Relaxed surfaces of Sb2TeSeSc8I8 (P2/m)

Miller indices refer to the conventional cell with roughly a = 7.1 Å, b = 4.1 Å, c = 21.1 Å, beta = 90.1°. A slab's termination, or an adsorbate's site, needn't be the most stable one. Unless it was free, the lattice is the bulk crystal's, which may come from another functional.

A (001) slab (8 I, 2 Sb, 8 Sc, 1 Se and 1 Te atoms), relaxed in r2SCAN with the first 8 atoms held:
20
Lattice="4.1019 0 0 0 7.1437 0 0 0 32.3353" pbc="T T F"
Sc 0 2.564 12.271
Sc 2.051 5.733 12.363
I 2.051 1.206 14.062
I 0 4.755 14.262
I 0 2.385 17.974
I 2.051 5.961 17.974
Sc 2.051 1.196 19.819
Sc 0 4.765 19.819
I 0 2.406 7.444
I 2.051 5.954 7.656
Sc 2.051 1.418 9.346
Sc 0 4.592 9.441
Te 0 0.005 10.858
Se 2.051 3.576 10.855
Sb 2.051 3.572 21.429
Sb 0 7.143 21.427
Sc 0 2.374 23.037
Sc 2.051 5.95 23.038
I 2.051 1.184 24.887
I 0 4.75 24.885
